Relaxed structures from a DFT study of interstitial F in amorphous InGaZnO4 (cooled at 270 K/ps)

They can include metastable forms and reference structures, such as a clean host or a free molecule. Learned potentials proposed many of the starting structures, and made any amorphous part.

A periodic cell (FGa24In24O96Zn24, charge -1), relaxed in r2SCAN:
169
Lattice="12.8664 0 0 0 12.8664 0 0 0 12.8664" pbc="T T T"
In 7.365 0.434 0.039
O 0.692 11.323 0.047
Zn 2.371 5.628 0.09
O 0.541 6.261 0.064
O 3.956 6.648 0.148
O 6.706 6.856 0.404
O 9.718 6.695 0.648
Zn 9.587 10.733 0.577
Ga 3.373 8.908 0.828
O 11.647 4.282 0.884
Zn 8.955 3.009 1.043
Zn 10.671 0.584 1.107
Zn 8.069 8.088 1.102
O 4.031 10.772 1.103
O 5.081 1.184 1.178
O 8.068 11.737 1.189
Zn 3.746 12.634 1.191
In 3.547 2.712 1.423
Ga 0.234 3.225 1.392
O 5.242 4.036 1.44
O 1.981 4.169 1.431
O 12.478 1.416 1.466
In 0.208 10.02 1.535
O 2.29 1.008 1.724
O 7.825 1.603 1.762
Ga 10.602 5.56 1.79
Zn 5.145 6.371 1.84
O 1.78 8.708 1.929
O 10.966 9.974 2.056
Zn 6.166 2.331 2.302
O 4.429 8.329 2.277
O 9.226 4.427 2.376
O 10.168 0.178 2.937
Zn 7.936 12.687 2.871
O 8.25 8.497 2.986
In 4.932 10.286 3.031
O 11.138 6.721 3.124
O 0.404 11.604 3.095
In 0.781 0.893 3.223
O 3.715 5.809 3.197
Ga 2.166 4.62 3.284
Zn 11.321 11.559 3.29
O 0.519 3.33 3.385
O 6.597 6.243 3.372
Ga 7.838 4.842 3.494
O 6.042 11.957 3.459
In 2.725 7.749 3.603
In 10.235 8.668 3.562
O 3.446 3.203 3.697
O 1.226 6.148 3.684
O 6.615 3.434 3.777
Zn 4.961 4.605 4.078
Ga 6.974 7.906 4.215
O 3.197 10.211 4.304
Ga 12.482 6.624 4.399
O 5.717 9.141 4.633
Zn 1.679 11.265 4.595
O 8.054 0.626 4.688
O 2.185 0.467 4.804
In 10.103 1.18 4.809
O 12.263 1.209 4.829
O 10.672 10.512 4.752
O 0.047 8.381 4.869
Zn 3.559 1.844 5.121
Ga 12.451 3.282 5.062
O 10.555 3.174 5.189
O 8.358 4.987 5.221
Zn 7.122 2.301 5.251
In 6.292 12.203 5.498
O 12.279 5.179 5.6
O 10.453 8.053 5.6
O 5.466 1.288 5.691
O 3.017 7.751 5.662
O 5.538 4.838 5.933
O 7.569 7.529 5.956
Ga 11.705 9.542 6.037
In 4.119 9.479 6.13
O 7.704 10.839 6.112
Zn 9.488 11.349 6.116
O 0.426 11.426 6.173
O 0.956 2.8 6.318
In 0.782 0.667 6.428
Zn 1.324 7.902 6.434
Ga 9.444 4.053 6.467
Ga 7.055 5.799 6.474
O 9.896 0.354 6.817
O 8.194 2.711 6.846
Ga 9.406 7.359 6.907
O 4.827 11.439 6.887
O 3.607 2.641 6.964
Ga 4.574 4.339 7.398
O 0.083 9.149 7.399
O 10.757 10.61 7.415
Ga 12.25 5.373 7.452
O 8.681 5.667 7.494
O 5.403 8.73 7.632
In 7.252 9.518 7.57
In 5.311 1.498 7.787
Ga 1.957 3.293 7.846
O 0.718 6.655 7.798
O 2.745 9.947 7.822
Ga 1.053 10.752 7.835
Ga 8.667 1.276 7.932
O 10.753 4.048 7.872
O 2.959 4.878 7.998
O 10.972 6.716 7.999
Zn 11.202 12.44 8.106
O 2.012 12.514 8.085
O 7.094 0.366 8.172
O 12.399 1.176 8.232
O 5.958 5.96 8.2
O 8.905 8.506 8.23
Ga 3.753 11.594 8.448
O 0.347 4.15 8.587
O 5.565 3.381 8.683
Ga 11.824 2.87 8.871
Ga 5.202 7.52 8.938
In 12.21 8.073 9.035
Zn 9.759 10.215 9.139
O 4.612 0.264 9.252
In 9.697 5.683 9.447
In 1.982 6.071 9.357
Zn 1.135 0.599 9.523
O 2.155 2.293 9.5
Ga 6.517 4.745 9.509
O 7.731 10.435 9.515
O 9.432 1.631 9.55
O 3.527 7.425 9.601
O 0.771 10.492 9.692
Zn 6.698 12.053 9.7
O 8.221 4.269 9.803
O 10.716 11.882 9.876
In 2.53 9.261 10.05
O 4.048 10.657 10.072
O 0.933 7.701 10.316
O 11.001 9.194 10.291
O 6.134 7.933 10.45
O 11.496 3.018 10.665
O 11.357 6.137 10.733
Zn 7.83 8.829 10.749
O 8.774 7.012 10.828
Zn 8.48 2.726 10.948
O 0.011 0.292 11.003
In 10.793 0.82 11.012
O 5.631 5.297 11.037
Ga 2.22 3.117 11.135
O 1.798 4.894 11.067
In 4.673 1.009 11.218
In 12.218 10.934 11.253
O 6.589 1.978 11.491
O 6.084 12.208 11.572
In 12.448 4.66 11.708
Ga 5.406 7.064 11.909
In 10.495 7.866 11.897
Zn 4.507 11.006 11.924
O 3.842 2.855 11.998
O 3.134 12.818 12.097
Ga 0.807 7.883 12.187
O 2.347 8.913 12.158
Zn 8.232 5.895 12.334
O 0.914 2.7 12.409
In 5.906 3.774 12.398
O 9.46 1.559 12.521
O 8.026 4.034 12.55
F 5.01 9.022 12.465
O 8.828 9.181 12.514
O 12.235 8.937 12.627
O 10.811 12.025 12.625
In 1.098 0.476 12.796

A periodic cell (FGa24In24O96Zn24, charge -1), relaxed in HSE06:
169
Lattice="12.8664 0 0 0 12.8664 0 0 0 12.8664" pbc="T T T"
In 7.376 0.446 0.037
O 0.555 6.255 0.048
O 0.689 11.321 0.041
Zn 2.375 5.609 0.07
O 3.996 6.555 0.126
O 6.719 6.869 0.396
O 9.729 6.687 0.634
Zn 9.591 10.732 0.562
O 11.662 4.289 0.884
Ga 3.329 8.99 0.855
Zn 8.937 3.016 1.035
Zn 10.672 0.572 1.11
Zn 8.093 8.077 1.106
O 4.035 10.787 1.128
O 5.061 1.188 1.197
O 8.087 11.759 1.171
Zn 3.732 12.646 1.194
In 3.543 2.704 1.413
Ga 0.239 3.218 1.386
O 5.242 4.005 1.426
O 1.985 4.151 1.428
O 12.479 1.418 1.463
In 0.183 10.036 1.527
O 2.27 1.016 1.72
O 7.818 1.603 1.753
Ga 10.599 5.556 1.784
Zn 5.137 6.379 1.828
O 1.761 8.762 1.964
O 10.974 9.963 2.075
Zn 6.168 2.345 2.294
O 4.384 8.335 2.265
O 9.22 4.434 2.373
Zn 7.938 12.686 2.869
O 10.182 0.178 2.952
O 8.271 8.478 2.995
O 11.136 6.711 3.121
In 4.926 10.28 3.052
O 0.402 11.619 3.092
In 0.768 0.9 3.22
O 3.714 5.801 3.19
Ga 2.171 4.605 3.273
Zn 11.323 11.549 3.313
O 0.519 3.326 3.383
O 6.603 6.236 3.364
Ga 7.839 4.836 3.503
O 6.066 11.924 3.473
In 2.723 7.717 3.579
In 10.245 8.655 3.57
O 3.45 3.205 3.694
O 1.23 6.135 3.671
O 6.62 3.432 3.785
Zn 4.965 4.606 4.079
Ga 6.983 7.893 4.213
O 3.243 10.296 4.345
Ga 12.485 6.601 4.383
O 5.713 9.114 4.616
Zn 1.686 11.298 4.592
O 8.064 0.626 4.688
O 2.168 0.495 4.799
In 10.104 1.186 4.812
O 12.261 1.215 4.83
O 10.666 10.493 4.761
O 0.008 8.349 4.882
Zn 3.554 1.854 5.128
Ga 12.456 3.275 5.063
O 10.561 3.169 5.192
O 8.358 4.974 5.229
Zn 7.122 2.288 5.257
In 6.28 12.198 5.499
O 12.289 5.173 5.598
O 2.995 7.797 5.62
O 10.42 8.054 5.608
O 5.469 1.274 5.716
O 5.529 4.853 5.938
O 7.567 7.51 5.946
In 4.127 9.485 6.131
Ga 11.668 9.512 6.052
Zn 9.478 11.344 6.114
O 7.685 10.86 6.152
O 0.44 11.453 6.187
O 0.959 2.793 6.322
In 0.779 0.673 6.426
Zn 1.31 7.907 6.418
Ga 9.45 4.049 6.47
Ga 7.056 5.793 6.473
O 9.887 0.352 6.815
O 8.208 2.707 6.847
Ga 9.378 7.363 6.914
O 4.847 11.431 6.914
O 3.615 2.648 6.97
Ga 4.577 4.337 7.399
Ga 12.246 5.386 7.447
O 0.076 9.163 7.39
O 10.742 10.605 7.415
O 8.685 5.668 7.495
O 5.412 8.719 7.624
In 7.235 9.546 7.602
In 5.309 1.496 7.802
Ga 1.96 3.3 7.842
O 0.718 6.665 7.795
O 2.75 9.948 7.819
Ga 1.066 10.754 7.83
Ga 8.671 1.281 7.938
O 10.761 4.055 7.867
O 2.966 4.877 8.006
O 10.973 6.728 8.011
Zn 11.191 12.443 8.102
O 2.016 12.51 8.095
O 7.094 0.395 8.208
O 12.397 1.181 8.225
O 5.963 5.96 8.203
O 8.877 8.515 8.225
Ga 3.749 11.598 8.455
O 0.348 4.162 8.564
O 5.586 3.384 8.662
Ga 11.841 2.882 8.862
Ga 5.197 7.516 8.935
In 12.224 8.088 9.025
Zn 9.768 10.21 9.144
O 4.598 0.278 9.263
In 1.979 6.074 9.348
In 9.702 5.693 9.444
Zn 1.128 0.61 9.515
O 2.137 2.304 9.492
Ga 6.537 4.741 9.495
O 7.737 10.438 9.531
O 9.432 1.615 9.561
O 3.512 7.434 9.571
O 0.771 10.475 9.688
Zn 6.725 12.069 9.718
O 8.24 4.276 9.801
O 10.736 11.885 9.879
In 2.527 9.259 10.056
O 4.024 10.661 10.079
O 0.929 7.698 10.31
O 11.013 9.184 10.286
O 6.112 7.936 10.454
O 11.524 3.011 10.654
O 11.339 6.118 10.752
O 8.778 7.013 10.819
Zn 7.822 8.817 10.755
Zn 8.48 2.726 10.944
O 0.016 0.293 11.009
In 10.802 0.821 11.01
O 1.779 4.885 11.041
O 5.671 5.287 11.028
Ga 2.213 3.115 11.127
In 4.672 1.004 11.228
In 12.227 10.941 11.244
O 6.58 1.974 11.509
O 6.091 12.219 11.581
In 12.445 4.657 11.709
Ga 5.414 7.052 11.912
In 10.495 7.861 11.885
Zn 4.528 11.005 11.919
O 3.839 2.85 11.98
O 3.137 12.823 12.105
Ga 0.794 7.877 12.177
O 2.347 8.882 12.168
Zn 8.231 5.893 12.327
O 0.922 2.694 12.409
In 5.896 3.774 12.388
O 9.47 1.552 12.517
O 8.013 4.031 12.541
F 4.982 9.022 12.477
O 8.843 9.173 12.513
O 12.23 8.929 12.624
O 10.824 12.02 12.619
In 1.096 0.472 12.797
